Crystal record: Cu2SnPAs (P4mm)

This crystal was derived from Cu2PbPAs (P4mm; itself a randomly generated crystal) by replacing Pb by Sn.

How was it computed?
Structure relaxed by PBE in the program GPAW. Relaxed separately: the machine-learned potential PET-OMat-S.

Computing times, on virtual CPUs of a shared server
Method | k-points | One run
PBE (GPAW) | 10×10×5 | 76 s on 2 CPUs
SCAN (VASP) | 10×10×5 | not given
PET-OMat-S | n/a | under 1 s on 1 CPU
One run is the wall time to compute the 5-atom cell from scratch, at fixed geometry with those k-points, plus any analysis of its bands, orbitals and charges, which differs between methods.

A machine-learned potential finds that this structure, once disturbed, distorts and gains at least 27 meV per atom. The density of states is a broadened average over interpolated bands, and can be 20% or more from the value at the Fermi level itself. The formation energy's elemental references include orthorhombic P.

Where are the atoms?
The crystal is tetragonal (P4mm). Its primitive cell in POSCAR format:
Cu2SnPAs
1.0
3.7697 0 0
0 3.7697 0
0 0 7.1078
P Cu As Sn
1 2 1 1
Direct
0 0 0.8081
0.5 0 0.5827
0 0.5 0.5827
0.5 0.5 0.3658
0.5 0.5 0.961

What is known of its stability?
At 0 K, PET-OMat-S finds almost no stiffness against one strain. In PBE it is unstable against its elements.

What does the calculation predict?
Formation energy (eV/atom): PBE gives 0.083, PET-OMat-S gives 0.094
Volume per atom (Å³): PBE gives 20.20, PET-OMat-S gives 19.98
Density of states at E_F (states/eV per atom): PBE gives 0.34

It has no band gap in PBE. With 13×13×7 k-points in place of 10×10×5, PBE gives a density of states at E_F of 0.31 states/eV per atom.